Relaxed structures: P-3m1 TiS2(0001) on P42/mnm MgF2(110)

4 cells of TiS2(0001) on 2 of MgF2(110), with [1-100] along [001]; the film is strained by +2.4% and −5.0% in the plane and +1.3% along its normal. The learned potential PET-MAD placed the film on the substrate, for up to three pairs of terminations. DFT then relaxed up to 6 Å on each side of the interface, with the rest of the substrate held and the rest of the film rigid, and the same atoms of each slab alone.

The strained slab of P-3m1 TiS2(0001) alone (32 S and 16 Ti atoms), relaxed in r2SCAN+rVV10:
48
Lattice="6.0533 0 0 0 6.4861 0 0 0 33.6" pbc="T T F"
S 1.455 0.786 6.688
S 4.482 2.408 6.688
S 1.455 4.029 6.688
S 4.482 5.651 6.688
Ti 5.516 0.785 8.116
Ti 2.489 2.406 8.116
Ti 5.516 4.028 8.116
Ti 2.489 5.649 8.116
S 3.519 0.786 9.537
S 0.493 2.408 9.537
S 3.519 4.029 9.537
S 0.493 5.651 9.537
S 1.551 0.784 12.477
S 4.578 2.406 12.477
S 1.551 4.027 12.477
S 4.578 5.649 12.477
Ti 5.608 0.784 13.901
Ti 2.581 2.406 13.901
Ti 5.608 4.027 13.901
Ti 2.581 5.649 13.901
S 3.61 0.784 15.325
S 0.583 2.406 15.325
S 3.61 4.027 15.325
S 0.583 5.649 15.325
S 1.551 0.784 18.276
S 4.578 2.406 18.276
S 1.551 4.027 18.276
S 4.578 5.649 18.276
Ti 5.608 0.784 19.701
Ti 2.581 2.406 19.701
Ti 5.608 4.027 19.701
Ti 2.581 5.649 19.701
S 3.61 0.784 21.125
S 0.583 2.406 21.125
S 3.61 4.027 21.125
S 0.583 5.649 21.125
S 1.645 0.78 24.062
S 4.672 2.402 24.062
S 1.645 4.023 24.062
S 4.672 5.645 24.062
Ti 5.699 0.772 25.483
Ti 2.673 2.394 25.483
Ti 5.699 4.015 25.483
Ti 2.673 5.637 25.483
S 3.707 0.78 26.912
S 0.68 2.401 26.912
S 3.707 4.022 26.912
S 0.68 5.644 26.912
